Relaxed surfaces of Sc2CuSb4 (P-4m2)

Miller indices refer to the conventional cell with roughly a = 4.2 Å, c = 9.1 Å. A slab's termination, or an adsorbate's site, needn't be the most stable one. Unless it was free, the lattice is the bulk crystal's, which may come from another functional.

A (001) slab (1 Cu, 4 Sb and 2 Sc atoms), relaxed in RPBE with the first 4 atoms held:
7
Lattice="4.3011 0 0 0 4.3011 0 0 0 21.6351" pbc="T T F"
Sb 2.151 2.151 5.797
Sb 0 0 6.3
Sc 2.151 0 8.578
Sb 0 2.151 9.373
Cu 0 0 10.827
Sc 0 2.151 12.466
Sb 2.151 0 12.553

A (001) slab with O added as an adsorbate (2 Cu, 1 O, 8 Sb and 4 Sc atoms), relaxed in RPBE with the first 8 atoms held:
15
Lattice="4.3011 4.3011 0 -4.3011 4.3011 0 0 0 21.6351" pbc="T T F"
Sb -2.151 2.151 5.797
Sb 2.151 2.151 5.797
Sb 0 0 6.3
Sb 0 4.301 6.3
Sc -2.151 4.301 8.578
Sc 2.151 4.301 8.578
Sb 0 2.151 9.373
Sb 0 6.452 9.373
Cu -4.201 4.298 10.841
Cu -0.1 4.298 10.841
Sb 2.151 3.833 12.36
Sc -0.44 2.118 12.518
Sc 0.44 6.419 12.518
Sb -2.151 4.913 12.59
O -2.151 2.697 13.308

A (001) slab (2 Cu, 8 Sb and 4 Sc atoms), relaxed in RPBE with the first 8 atoms held:
14
Lattice="4.3011 4.3011 0 -4.3011 4.3011 0 0 0 21.6351" pbc="T T F"
Sb -2.151 2.151 5.797
Sb 2.151 2.151 5.797
Sb 0 0 6.3
Sb 0 4.301 6.3
Sc -2.151 4.301 8.578
Sc 2.151 4.301 8.578
Sb 0 2.151 9.373
Sb 0 6.452 9.373
Cu 0.006 4.299 10.831
Cu 4.295 4.299 10.831
Sc 0.004 2.147 12.47
Sc -0.004 6.449 12.47
Sb -2.151 4.297 12.552
Sb 2.151 4.302 12.559
